Relaxed structures from a DFT study of a free-standing 1.12 nm thick (110) film of Mo (Im-3m); 5 atomic layers

They can include metastable forms, forms that only their symmetry keeps from distorting, and reference structures, such as a clean host or a free molecule. Many lattices were held, and may come from another functional.

A film (5 Mo atoms), relaxed in PBEsol:
5
Lattice="2.7315 0 0 -0.9105 2.5753 0 0 0 23.9" pbc="T T F"
Mo 0 0 7.651
Mo 0.911 1.288 9.738
Mo 0 0 11.95
Mo 0.911 1.288 14.162
Mo 0 0 16.249

A film (5 Mo atoms), relaxed in r2SCAN:
5
Lattice="2.7315 0 0 -0.9105 2.5753 0 0 0 23.9" pbc="T T F"
Mo 0 0 7.588
Mo 0.911 1.288 9.707
Mo 0 0 11.95
Mo 0.911 1.288 14.193
Mo 0 0 16.312
